Relaxed structures from a DFT study of these cases:
- a 2-atom Pt cluster on TiN(111), with a full layer of O in the places of the next N
- a single Pt adatom on TiN(111), with a full layer of O in the places of the next N
- a 3-atom Pt cluster on TiN(111), with a full layer of O in the places of the next N
- a 4-atom Pt cluster on TiN(111), with a full layer of O in the places of the next N
- a 5-atom Pt cluster on TiN(111), with a full layer of O in the places of the next N
- a 6-atom Pt cluster on TiN(111), with a full layer of O in the places of the next N

They can include metastable forms and reference structures, such as a clean host or a free molecule. Learned potentials proposed many of the starting structures, and made any amorphous part.

A slab (N36O24PtTi48), relaxed in r2SCAN+rVV10 with the first 48 atoms held:
109
Lattice="10.3475 0 0 -5.1737 8.9612 0 0 0 27.7" pbc="T T F"
O 1.725 0 2
O 6.898 0 2
O -0.862 1.494 2
O 4.311 1.494 2
O 1.725 2.987 2
O 6.898 2.987 2
O -0.862 4.481 2
O 4.311 4.481 2
O -3.449 5.974 2
O 1.725 5.974 2
O -0.862 7.468 2
O 4.311 7.468 2
Ti 3.449 0 2.95
Ti 8.623 0 2.95
Ti 0.862 1.494 2.95
Ti 6.036 1.494 2.95
Ti -1.725 2.987 2.95
Ti 3.449 2.987 2.95
Ti 0.862 4.481 2.95
Ti 6.036 4.481 2.95
Ti -1.725 5.974 2.95
Ti 3.449 5.974 2.95
Ti -4.312 7.468 2.95
Ti 0.862 7.468 2.95
N 0 0 4.17
N 5.174 0 4.17
N 2.587 1.494 4.17
N 7.761 1.494 4.17
N 0 2.987 4.17
N 5.174 2.987 4.17
N -2.587 4.481 4.17
N 2.587 4.481 4.17
N 0 5.974 4.17
N 5.174 5.974 4.17
N -2.587 7.468 4.17
N 2.587 7.468 4.17
Ti 1.725 0 5.389
Ti 6.898 0 5.389
Ti -0.862 1.494 5.389
Ti 4.311 1.494 5.389
Ti 1.725 2.987 5.389
Ti 6.898 2.987 5.389
Ti -0.862 4.481 5.389
Ti 4.311 4.481 5.389
Ti -3.449 5.974 5.389
Ti 1.725 5.974 5.389
Ti -0.862 7.468 5.389
Ti 4.311 7.468 5.389
N 3.449 0.001 6.61
N 8.622 0 6.597
N 0.869 1.49 6.612
N 6.035 1.491 6.612
N -1.722 2.986 6.603
N 3.449 2.98 6.612
N 0.865 4.477 6.596
N 6.036 4.481 6.597
N -1.726 5.978 6.611
N 3.448 5.971 6.603
N -4.309 7.467 6.612
N 0.859 7.47 6.611
Ti 2.597 1.474 7.846
Ti 7.773 1.486 7.812
Ti 0.01 2.991 7.814
Ti 5.18 2.995 7.805
Ti 2.577 4.474 7.813
Ti 7.751 4.476 7.801
Ti 0.009 5.958 7.791
Ti 5.173 5.959 7.811
Ti -2.577 7.483 7.832
Ti 2.595 7.473 7.801
Ti -0.018 8.96 7.832
Ti 5.163 8.96 7.805
N 9.468 1.491 9.043
N 1.718 2.999 9.048
N 6.895 2.992 9.049
N -0.858 4.478 9.044
N 4.322 4.494 9.043
N 1.725 5.969 9.044
N 6.895 5.965 9.044
N 4.309 7.472 9.049
N 1.734 8.959 9.044
N 1.754 0 9.097
N 4.296 1.468 9.097
N -0.87 7.481 9.078
Ti 0.796 1.499 10.224
Ti 3.477 3.047 10.223
Ti 8.611 0 10.327
Ti 6.029 1.513 10.26
Ti 8.612 2.984 10.286
Ti 0.87 4.468 10.327
Ti 6.043 4.49 10.328
Ti -1.709 5.962 10.256
Ti 3.458 5.982 10.288
Ti 0.866 7.45 10.255
Ti 6.024 7.484 10.259
Ti 3.445 0.009 10.583
O 7.768 1.49 11.222
O -0.015 3.007 11.223
O 5.191 2.998 11.223
O 2.577 4.503 11.223
O 7.758 4.476 11.22
O 0.005 5.965 11.215
O 5.172 5.965 11.222
O -2.609 7.387 11.228
O 2.593 7.466 11.22
O 0.081 8.94 11.228
O 5.156 8.951 11.223
O 2.51 1.627 11.278
Pt 3.009 0.761 12.942

A slab (N36O24PtTi48), relaxed in r2SCAN+rVV10 with the first 48 atoms held:
109
Lattice="10.3475 0 0 -5.1737 8.9612 0 0 0 27.7" pbc="T T F"
O 1.725 0 2
O 6.898 0 2
O -0.862 1.494 2
O 4.311 1.494 2
O 1.725 2.987 2
O 6.898 2.987 2
O -0.862 4.481 2
O 4.311 4.481 2
O -3.449 5.974 2
O 1.725 5.974 2
O -0.862 7.468 2
O 4.311 7.468 2
Ti 3.449 0 2.95
Ti 8.623 0 2.95
Ti 0.862 1.494 2.95
Ti 6.036 1.494 2.95
Ti -1.725 2.987 2.95
Ti 3.449 2.987 2.95
Ti 0.862 4.481 2.95
Ti 6.036 4.481 2.95
Ti -1.725 5.974 2.95
Ti 3.449 5.974 2.95
Ti -4.312 7.468 2.95
Ti 0.862 7.468 2.95
N 0 0 4.17
N 5.174 0 4.17
N 2.587 1.494 4.17
N 7.761 1.494 4.17
N 0 2.987 4.17
N 5.174 2.987 4.17
N -2.587 4.481 4.17
N 2.587 4.481 4.17
N 0 5.974 4.17
N 5.174 5.974 4.17
N -2.587 7.468 4.17
N 2.587 7.468 4.17
Ti 1.725 0 5.389
Ti 6.898 0 5.389
Ti -0.862 1.494 5.389
Ti 4.311 1.494 5.389
Ti 1.725 2.987 5.389
Ti 6.898 2.987 5.389
Ti -0.862 4.481 5.389
Ti 4.311 4.481 5.389
Ti -3.449 5.974 5.389
Ti 1.725 5.974 5.389
Ti -0.862 7.468 5.389
Ti 4.311 7.468 5.389
N 8.622 0.002 6.603
N 0.863 1.493 6.598
N 6.038 1.497 6.596
N -1.725 2.994 6.612
N 3.452 2.988 6.603
N 0.862 4.482 6.612
N 6.042 4.484 6.612
N -1.725 5.973 6.61
N 3.448 5.974 6.598
N -4.31 7.468 6.612
N 0.859 7.465 6.611
N -1.726 8.957 6.611
Ti -0.001 0.014 7.813
Ti 5.182 0.015 7.79
Ti 2.578 1.498 7.801
Ti 7.752 1.499 7.813
Ti 0.006 2.978 7.804
Ti 5.183 2.982 7.813
Ti -2.576 4.499 7.845
Ti 2.599 4.486 7.813
Ti -0.018 5.975 7.831
Ti 5.163 5.975 7.804
Ti -2.578 7.453 7.832
Ti 2.594 7.462 7.801
N 1.722 0.008 9.044
N 6.899 0.006 9.045
N -0.851 1.48 9.043
N 4.316 1.497 9.045
N 1.722 2.983 9.05
N 6.891 2.975 9.048
N 4.294 4.483 9.043
N 1.733 5.976 9.045
N 4.309 7.463 9.05
N -0.877 4.506 9.096
N -3.42 5.974 9.097
N -0.87 7.455 9.078
Ti 8.654 2.926 10.223
Ti 5.968 4.477 10.223
Ti 3.464 0.014 10.257
Ti 0.871 1.486 10.324
Ti 6.044 1.508 10.327
Ti 3.439 2.994 10.29
Ti 0.856 4.464 10.261
Ti 3.438 5.979 10.324
Ti 0.867 7.487 10.256
Ti 6.024 7.454 10.261
Ti 3.46 8.955 10.29
Ti -1.731 5.965 10.585
O -0.001 0.008 11.222
O 5.178 0.009 11.215
O 2.587 1.498 11.22
O 7.751 1.474 11.224
O 0.017 2.977 11.224
O 5.162 2.97 11.225
O 2.594 4.484 11.222
O 0.077 5.995 11.229
O 5.156 5.984 11.224
O -2.608 7.548 11.229
O 2.591 7.47 11.22
O 7.683 4.345 11.271
Pt -2.185 5.198 12.944

A slab (N36O24PtTi48), relaxed in r2SCAN+rVV10 with the first 48 atoms held:
109
Lattice="10.3475 0 0 -5.1737 8.9612 0 0 0 27.7" pbc="T T F"
O 1.725 0 2
O 6.898 0 2
O -0.862 1.494 2
O 4.311 1.494 2
O 1.725 2.987 2
O 6.898 2.987 2
O -0.862 4.481 2
O 4.311 4.481 2
O -3.449 5.974 2
O 1.725 5.974 2
O -0.862 7.468 2
O 4.311 7.468 2
Ti 3.449 0 2.95
Ti 8.623 0 2.95
Ti 0.862 1.494 2.95
Ti 6.036 1.494 2.95
Ti -1.725 2.987 2.95
Ti 3.449 2.987 2.95
Ti 0.862 4.481 2.95
Ti 6.036 4.481 2.95
Ti -1.725 5.974 2.95
Ti 3.449 5.974 2.95
Ti -4.312 7.468 2.95
Ti 0.862 7.468 2.95
N 0 0 4.17
N 5.174 0 4.17
N 2.587 1.494 4.17
N 7.761 1.494 4.17
N 0 2.987 4.17
N 5.174 2.987 4.17
N -2.587 4.481 4.17
N 2.587 4.481 4.17
N 0 5.974 4.17
N 5.174 5.974 4.17
N -2.587 7.468 4.17
N 2.587 7.468 4.17
Ti 1.725 0 5.389
Ti 6.898 0 5.389
Ti -0.862 1.494 5.389
Ti 4.311 1.494 5.389
Ti 1.725 2.987 5.389
Ti 6.898 2.987 5.389
Ti -0.862 4.481 5.389
Ti 4.311 4.481 5.389
Ti -3.449 5.974 5.389
Ti 1.725 5.974 5.389
Ti -0.862 7.468 5.389
Ti 4.311 7.468 5.389
N 3.45 0.011 6.613
N 8.634 0.004 6.612
N 0.873 1.497 6.618
N 6.034 1.498 6.609
N -1.722 2.982 6.606
N 3.443 2.982 6.616
N 0.865 4.475 6.612
N 6.025 4.476 6.61
N -1.724 5.975 6.594
N 3.447 5.969 6.603
N -4.315 7.479 6.595
N 0.866 7.47 6.596
Ti 0.027 0.015 7.842
Ti 7.755 1.495 7.811
Ti -0.009 2.976 7.821
Ti 5.157 2.98 7.832
Ti -2.583 4.482 7.773
Ti 2.597 4.482 7.824
Ti 0.001 5.983 7.788
Ti 5.172 6 7.776
Ti -2.602 7.458 7.779
Ti 2.583 7.462 7.794
Ti 0.023 8.96 7.806
Ti 2.596 1.505 7.881
N 6.891 2.982 9.044
N -0.872 4.48 9.029
N -3.45 5.981 9.018
N 1.726 5.981 9.043
N -0.835 7.425 9.011
N 4.317 7.472 9.04
N 1.718 0.008 9.085
N 6.887 0.003 9.067
N -0.867 1.505 9.066
N 4.314 1.504 9.087
N 1.734 2.985 9.106
N 4.302 4.48 9.053
Ti -1.703 8.826 10.102
Ti 6.022 4.509 10.245
Ti 8.609 0.025 10.258
Ti 5.956 1.485 10.343
Ti 8.573 2.97 10.315
Ti 0.874 4.479 10.265
Ti -1.706 5.941 10.295
Ti 3.487 5.975 10.287
Ti 0.922 7.436 10.325
Ti -4.288 7.505 10.315
Ti 0.819 1.534 10.39
Ti 3.373 2.935 10.485
O 7.745 1.501 11.228
O -0.108 3.078 11.213
O 5.237 3.095 11.218
O 7.749 4.494 11.197
O 2.586 4.575 11.226
O -0.019 5.982 11.211
O 5.186 5.994 11.206
O -2.596 7.378 11.202
O 2.619 7.457 11.216
O 5.17 8.946 11.24
O 0.155 8.847 11.384
O 2.119 2.059 11.744
Pt 3.73 1.009 12.151

A slab (N36O24PtTi48), relaxed in RPBE with the first 48 atoms held:
109
Lattice="10.3475 0 0 -5.1737 8.9612 0 0 0 27.7" pbc="T T F"
O 1.725 0 2
O 6.898 0 2
O -0.862 1.494 2
O 4.311 1.494 2
O 1.725 2.987 2
O 6.898 2.987 2
O -0.862 4.481 2
O 4.311 4.481 2
O -3.449 5.974 2
O 1.725 5.974 2
O -0.862 7.468 2
O 4.311 7.468 2
Ti 3.449 0 2.95
Ti 8.623 0 2.95
Ti 0.862 1.494 2.95
Ti 6.036 1.494 2.95
Ti -1.725 2.987 2.95
Ti 3.449 2.987 2.95
Ti 0.862 4.481 2.95
Ti 6.036 4.481 2.95
Ti -1.725 5.974 2.95
Ti 3.449 5.974 2.95
Ti -4.312 7.468 2.95
Ti 0.862 7.468 2.95
N 0 0 4.17
N 5.174 0 4.17
N 2.587 1.494 4.17
N 7.761 1.494 4.17
N 0 2.987 4.17
N 5.174 2.987 4.17
N -2.587 4.481 4.17
N 2.587 4.481 4.17
N 0 5.974 4.17
N 5.174 5.974 4.17
N -2.587 7.468 4.17
N 2.587 7.468 4.17
Ti 1.725 0 5.389
Ti 6.898 0 5.389
Ti -0.862 1.494 5.389
Ti 4.311 1.494 5.389
Ti 1.725 2.987 5.389
Ti 6.898 2.987 5.389
Ti -0.862 4.481 5.389
Ti 4.311 4.481 5.389
Ti -3.449 5.974 5.389
Ti 1.725 5.974 5.389
Ti -0.862 7.468 5.389
Ti 4.311 7.468 5.389
N 3.449 0 6.634
N 8.608 0 6.633
N 0.871 1.491 6.641
N 6.03 1.487 6.64
N -1.725 2.987 6.644
N 3.447 2.979 6.641
N 0.87 4.468 6.634
N 6.043 4.494 6.633
N -1.727 5.982 6.641
N 3.449 5.974 6.644
N -4.303 7.47 6.64
N 0.857 7.474 6.64
Ti 10.317 -0.001 7.803
Ti 5.19 3.013 7.803
Ti 0.015 5.948 7.802
Ti 5.136 0 7.918
Ti 2.606 1.46 7.917
Ti 7.74 1.488 7.872
Ti 0.015 2.971 7.871
Ti -2.581 4.502 7.87
Ti 2.593 4.46 7.871
Ti 5.189 5.99 7.871
Ti -2.567 7.501 7.918
Ti 2.566 7.474 7.87
N 1.669 0 9.079
N 6.895 0 9.127
N 4.34 1.542 9.079
N 9.482 1.492 9.124
N 1.725 2.986 9.127
N 6.901 2.992 9.126
N -0.859 4.478 9.125
N 4.315 4.484 9.125
N -3.448 5.977 9.126
N 1.726 5.97 9.125
N -0.834 7.419 9.079
N 4.306 7.468 9.126
Ti 0.933 1.447 10.33
Ti 5.958 1.453 10.334
Ti 3.454 2.902 10.33
Ti -1.721 6.063 10.333
Ti -4.238 7.516 10.333
Ti 0.784 7.508 10.332
Ti 8.657 0.002 10.389
Ti 0.846 4.508 10.396
Ti 6.017 4.452 10.389
Ti 8.618 2.99 10.52
Ti 3.449 5.979 10.521
O 0.012 0.001 11.342
O 7.779 1.502 11.329
O -0.017 3 11.327
O 5.168 2.977 11.342
O 2.585 4.501 11.328
O 7.759 4.463 11.33
O -0.006 5.984 11.343
O 5.158 5.963 11.329
O 2.604 7.46 11.33
O 5.225 0 11.463
O 2.562 1.537 11.455
O -2.611 7.426 11.461
Ti 3.447 0.005 12.286
Pt 3.431 0.038 14.438

A slab (N36O24PtTi48), relaxed in PBEsol with the first 48 atoms held:
109
Lattice="10.3475 0 0 -5.1737 8.9612 0 0 0 27.7" pbc="T T F"
O 1.725 0 2
O 6.898 0 2
O -0.862 1.494 2
O 4.311 1.494 2
O 1.725 2.987 2
O 6.898 2.987 2
O -0.862 4.481 2
O 4.311 4.481 2
O -3.449 5.974 2
O 1.725 5.974 2
O -0.862 7.468 2
O 4.311 7.468 2
Ti 3.449 0 2.95
Ti 8.623 0 2.95
Ti 0.862 1.494 2.95
Ti 6.036 1.494 2.95
Ti -1.725 2.987 2.95
Ti 3.449 2.987 2.95
Ti 0.862 4.481 2.95
Ti 6.036 4.481 2.95
Ti -1.725 5.974 2.95
Ti 3.449 5.974 2.95
Ti -4.312 7.468 2.95
Ti 0.862 7.468 2.95
N 0 0 4.17
N 5.174 0 4.17
N 2.587 1.494 4.17
N 7.761 1.494 4.17
N 0 2.987 4.17
N 5.174 2.987 4.17
N -2.587 4.481 4.17
N 2.587 4.481 4.17
N 0 5.974 4.17
N 5.174 5.974 4.17
N -2.587 7.468 4.17
N 2.587 7.468 4.17
Ti 1.725 0 5.389
Ti 6.898 0 5.389
Ti -0.862 1.494 5.389
Ti 4.311 1.494 5.389
Ti 1.725 2.987 5.389
Ti 6.898 2.987 5.389
Ti -0.862 4.481 5.389
Ti 4.311 4.481 5.389
Ti -3.449 5.974 5.389
Ti 1.725 5.974 5.389
Ti -0.862 7.468 5.389
Ti 4.311 7.468 5.389
N 3.448 0.002 6.599
N 8.624 0 6.588
N 0.869 1.491 6.596
N 6.035 1.492 6.596
N -1.721 2.986 6.588
N 3.448 2.98 6.596
N 0.864 4.479 6.587
N 6.036 4.479 6.588
N -1.725 5.979 6.595
N 3.448 5.971 6.588
N -4.309 7.467 6.596
N 0.859 7.471 6.595
Ti 5.163 0 7.805
Ti 2.594 1.482 7.821
Ti 7.77 1.492 7.786
Ti 0.007 2.987 7.791
Ti 5.177 2.99 7.785
Ti 2.583 4.475 7.791
Ti 7.758 4.477 7.777
Ti 0.005 5.965 7.774
Ti 5.171 5.966 7.786
Ti -2.581 7.477 7.805
Ti 2.592 7.468 7.777
Ti 5.17 8.96 7.785
N 9.471 1.492 9.01
N 1.719 2.997 9.016
N 6.898 2.99 9.014
N -0.86 4.479 9.011
N 4.32 4.492 9.01
N 1.725 5.972 9.011
N 6.895 5.966 9.01
N -0.873 7.486 9.047
N 4.31 7.47 9.014
N 1.733 8.96 9.01
N 1.751 -0.001 9.058
N 4.299 1.47 9.059
Ti 0.802 1.501 10.197
Ti 6.029 1.507 10.23
Ti 3.473 3.043 10.197
Ti 8.614 2.984 10.244
Ti -1.713 5.962 10.229
Ti 3.457 5.981 10.244
Ti -4.319 7.48 10.23
Ti 0.867 7.452 10.229
Ti 8.614 -0.001 10.266
Ti 0.869 4.469 10.261
Ti 6.041 4.488 10.266
Ti 3.443 0.01 10.454
O 7.768 1.491 11.178
O 2.506 1.634 11.246
O -0.017 3.006 11.18
O 5.193 2.997 11.18
O 2.579 4.505 11.18
O 7.758 4.475 11.177
O 0.004 5.968 11.174
O 5.172 5.966 11.178
O -2.616 7.38 11.186
O 2.593 7.467 11.177
O 0.091 8.943 11.186
O 5.156 8.949 11.18
Pt 3.061 0.672 12.835

A slab (N36O24Pt2Ti48), relaxed in r2SCAN+rVV10 with the first 48 atoms held:
110
Lattice="10.3475 0 0 -5.1737 8.9612 0 0 0 27.7" pbc="T T F"
O 1.725 0 2
O 6.898 0 2
O -0.862 1.494 2
O 4.311 1.494 2
O 1.725 2.987 2
O 6.898 2.987 2
O -0.862 4.481 2
O 4.311 4.481 2
O -3.449 5.974 2
O 1.725 5.974 2
O -0.862 7.468 2
O 4.311 7.468 2
Ti 3.449 0 2.95
Ti 8.623 0 2.95
Ti 0.862 1.494 2.95
Ti 6.036 1.494 2.95
Ti -1.725 2.987 2.95
Ti 3.449 2.987 2.95
Ti 0.862 4.481 2.95
Ti 6.036 4.481 2.95
Ti -1.725 5.974 2.95
Ti 3.449 5.974 2.95
Ti -4.312 7.468 2.95
Ti 0.862 7.468 2.95
N 0 0 4.17
N 5.174 0 4.17
N 2.587 1.494 4.17
N 7.761 1.494 4.17
N 0 2.987 4.17
N 5.174 2.987 4.17
N -2.587 4.481 4.17
N 2.587 4.481 4.17
N 0 5.974 4.17
N 5.174 5.974 4.17
N -2.587 7.468 4.17
N 2.587 7.468 4.17
Ti 1.725 0 5.389
Ti 6.898 0 5.389
Ti -0.862 1.494 5.389
Ti 4.311 1.494 5.389
Ti 1.725 2.987 5.389
Ti 6.898 2.987 5.389
Ti -0.862 4.481 5.389
Ti 4.311 4.481 5.389
Ti -3.449 5.974 5.389
Ti 1.725 5.974 5.389
Ti -0.862 7.468 5.389
Ti 4.311 7.468 5.389
N 3.441 0 6.62
N 8.634 0.001 6.609
N 0.868 1.49 6.615
N 6.03 1.484 6.601
N -1.722 2.983 6.605
N 3.445 2.976 6.612
N 0.86 4.476 6.6
N 6.04 4.483 6.594
N -1.729 5.982 6.607
N 3.455 5.983 6.593
N -4.305 7.477 6.616
N 0.859 7.469 6.609
Ti 7.747 1.484 7.786
Ti 0.005 2.984 7.825
Ti 5.192 2.988 7.772
Ti -2.588 4.483 7.801
Ti 2.591 4.501 7.761
Ti -0.007 5.96 7.794
Ti 5.175 5.969 7.8
Ti 2.595 7.463 7.796
Ti -0.009 8.958 7.83
Ti 0.017 0.008 7.852
Ti 2.581 1.48 7.863
Ti -2.581 7.475 7.855
N 6.885 -0.001 9.04
N 1.721 2.995 9.044
N 6.899 2.978 9.037
N -0.844 4.451 9.027
N 4.324 4.51 9.012
N 1.723 5.975 9.034
N 6.892 5.96 9.039
N 4.3 7.46 9.042
N -0.848 1.486 9.072
N 4.307 1.483 9.072
N -0.878 7.485 9.088
N 1.739 0.03 9.155
Ti 3.499 3.078 10.188
Ti -1.661 5.881 10.22
Ti 6.006 7.449 10.241
Ti 8.564 0.018 10.28
Ti 5.995 1.515 10.293
Ti 8.637 2.955 10.268
Ti 0.892 4.463 10.28
Ti 6.074 4.497 10.294
Ti 3.447 6.022 10.328
Ti 0.809 7.475 10.284
Ti 3.392 0.017 10.471
Ti 0.877 1.427 10.506
O 5.213 0.008 11.245
O 7.741 1.493 11.214
O 0.006 3.001 11.239
O 5.194 3.015 11.203
O 7.758 4.442 11.22
O 2.597 4.54 11.195
O 5.146 5.926 11.219
O 0.023 5.953 11.21
O 2.567 7.46 11.211
O 5.043 8.91 11.223
O 2.628 1.844 11.297
O -2.596 7.199 11.299
Pt 2.288 0.45 12.667
Pt -2.926 7.022 13.217

A slab (N36O24Pt2Ti48, net moment 1 μB), relaxed in r2SCAN+rVV10 with the first 48 atoms held:
110
Lattice="10.3475 0 0 -5.1737 8.9612 0 0 0 27.7" pbc="T T F"
O 1.725 0 2
O 6.898 0 2
O -0.862 1.494 2
O 4.311 1.494 2
O 1.725 2.987 2
O 6.898 2.987 2
O -0.862 4.481 2
O 4.311 4.481 2
O -3.449 5.974 2
O 1.725 5.974 2
O -0.862 7.468 2
O 4.311 7.468 2
Ti 3.449 0 2.95
Ti 8.623 0 2.95
Ti 0.862 1.494 2.95
Ti 6.036 1.494 2.95
Ti -1.725 2.987 2.95
Ti 3.449 2.987 2.95
Ti 0.862 4.481 2.95
Ti 6.036 4.481 2.95
Ti -1.725 5.974 2.95
Ti 3.449 5.974 2.95
Ti -4.312 7.468 2.95
Ti 0.862 7.468 2.95
N 0 0 4.17
N 5.174 0 4.17
N 2.587 1.494 4.17
N 7.761 1.494 4.17
N 0 2.987 4.17
N 5.174 2.987 4.17
N -2.587 4.481 4.17
N 2.587 4.481 4.17
N 0 5.974 4.17
N 5.174 5.974 4.17
N -2.587 7.468 4.17
N 2.587 7.468 4.17
Ti 1.725 0 5.389
Ti 6.898 0 5.389
Ti -0.862 1.494 5.389
Ti 4.311 1.494 5.389
Ti 1.725 2.987 5.389
Ti 6.898 2.987 5.389
Ti -0.862 4.481 5.389
Ti 4.311 4.481 5.389
Ti -3.449 5.974 5.389
Ti 1.725 5.974 5.389
Ti -0.862 7.468 5.389
Ti 4.311 7.468 5.389
N 0.862 1.503 6.599
N 6.043 1.488 6.59
N -1.721 2.995 6.608
N 3.445 2.994 6.612
N 0.869 4.487 6.615
N 6.028 4.486 6.599
N -1.721 5.974 6.605
N 3.44 5.972 6.615
N 0.868 7.457 6.617
N 6.028 7.469 6.608
N -1.723 8.952 6.59
N 3.447 8.958 6.605
Ti -0.002 0.027 7.793
Ti 5.168 0.01 7.788
Ti 2.586 1.469 7.77
Ti 7.758 1.497 7.802
Ti 0.01 2.998 7.824
Ti 5.196 2.976 7.77
Ti 7.738 4.495 7.793
Ti -0.008 5.959 7.83
Ti 5.159 5.971 7.824
Ti -2.588 7.472 7.802
Ti 2.604 7.467 7.83
Ti 2.581 4.491 7.858
N 1.725 0.003 9.037
N 6.892 0.011 9.035
N -0.855 1.505 9.037
N 4.329 1.463 9.015
N 6.896 2.989 9.037
N 6.885 5.974 9.037
N -0.869 7.479 9.035
N 1.718 2.99 9.055
N -0.848 4.491 9.074
N 4.312 4.487 9.055
N 4.296 7.461 9.074
N 1.744 5.941 9.158
Ti 3.501 2.898 10.169
Ti -1.711 3.013 10.244
Ti 0.85 7.489 10.247
Ti 6.007 7.469 10.244
Ti 8.672 0.045 10.286
Ti 0.895 1.504 10.265
Ti 6.071 1.483 10.32
Ti 6.011 4.457 10.265
Ti -1.788 5.954 10.286
Ti -1.732 8.925 10.32
Ti 0.873 4.535 10.567
Ti 3.397 5.992 10.568
O 0.009 0.018 11.21
O 5.157 0.029 11.216
O 2.603 1.46 11.197
O 7.761 1.515 11.209
O 0.008 2.979 11.239
O 5.195 2.957 11.197
O 7.74 4.482 11.21
O 5.177 5.963 11.239
O -0.133 6.064 11.203
O -2.605 7.478 11.209
O 2.575 7.628 11.203
O 2.716 4.256 11.254
Pt 2.068 5.38 12.765
Pt 1.247 6.807 14.439

A slab (N36O24Pt2Ti48), relaxed in r2SCAN+rVV10 with the first 48 atoms held:
110
Lattice="10.3475 0 0 -5.1737 8.9612 0 0 0 27.7" pbc="T T F"
O 1.725 0 2
O 6.898 0 2
O -0.862 1.494 2
O 4.311 1.494 2
O 1.725 2.987 2
O 6.898 2.987 2
O -0.862 4.481 2
O 4.311 4.481 2
O -3.449 5.974 2
O 1.725 5.974 2
O -0.862 7.468 2
O 4.311 7.468 2
Ti 3.449 0 2.95
Ti 8.623 0 2.95
Ti 0.862 1.494 2.95
Ti 6.036 1.494 2.95
Ti -1.725 2.987 2.95
Ti 3.449 2.987 2.95
Ti 0.862 4.481 2.95
Ti 6.036 4.481 2.95
Ti -1.725 5.974 2.95
Ti 3.449 5.974 2.95
Ti -4.312 7.468 2.95
Ti 0.862 7.468 2.95
N 0 0 4.17
N 5.174 0 4.17
N 2.587 1.494 4.17
N 7.761 1.494 4.17
N 0 2.987 4.17
N 5.174 2.987 4.17
N -2.587 4.481 4.17
N 2.587 4.481 4.17
N 0 5.974 4.17
N 5.174 5.974 4.17
N -2.587 7.468 4.17
N 2.587 7.468 4.17
Ti 1.725 0 5.389
Ti 6.898 0 5.389
Ti -0.862 1.494 5.389
Ti 4.311 1.494 5.389
Ti 1.725 2.987 5.389
Ti 6.898 2.987 5.389
Ti -0.862 4.481 5.389
Ti 4.311 4.481 5.389
Ti -3.449 5.974 5.389
Ti 1.725 5.974 5.389
Ti -0.862 7.468 5.389
Ti 4.311 7.468 5.389
N 8.626 0.006 6.603
N 0.867 1.484 6.6
N 6.051 1.513 6.595
N -1.721 3.002 6.622
N 3.442 2.987 6.603
N 0.847 4.484 6.622
N 6.051 4.479 6.611
N -1.72 5.965 6.613
N 3.424 5.97 6.595
N -4.297 7.457 6.597
N 0.855 7.453 6.611
N -1.724 8.942 6.597
Ti 5.194 0.032 7.739
Ti 5.134 5.971 7.74
Ti 2.604 1.461 7.778
Ti 7.77 1.508 7.823
Ti 0.021 2.948 7.795
Ti 5.17 2.993 7.781
Ti 2.567 4.478 7.822
Ti 2.581 7.472 7.782
Ti 5.191 8.928 7.778
Ti -2.561 4.504 7.895
Ti -0.036 5.962 7.894
Ti -2.565 7.426 7.877
N 6.91 0.029 9.026
N 4.32 1.5 9.032
N 9.486 1.481 9.044
N 1.734 2.978 9.043
N 4.28 4.484 9.027
N 6.815 5.975 8.986
N -0.822 7.539 8.986
N 4.3 7.463 9.032
N -3.43 8.927 9.024
N 6.915 2.996 9.072
N -0.827 4.418 9.085
N 1.708 5.963 9.072
Ti 0.917 1.399 10.192
Ti 5.988 4.534 10.186
Ti -4.262 7.406 10.243
Ti 0.839 7.536 10.186
Ti -1.697 8.886 10.244
Ti 6.028 1.544 10.308
Ti 3.41 6.007 10.309
Ti 8.653 0.052 10.354
Ti 3.389 2.988 10.354
Ti -1.726 3.16 10.431
Ti 0.711 4.57 10.432
O 5.18 0.036 11.204
O 2.613 1.48 11.19
O 7.768 1.491 11.216
O 0.106 2.803 11.224
O 5.128 2.985 11.189
O 2.583 4.473 11.215
O 5.137 5.985 11.204
O 2.609 7.506 11.189
O 5.172 8.931 11.19
O 7.566 4.565 11.277
O 0.02 6.183 11.274
O -2.601 7.49 11.333
Ti -1.705 5.935 12.061
Pt -0.498 3.848 12.804
Pt -1.51 5.596 14.284
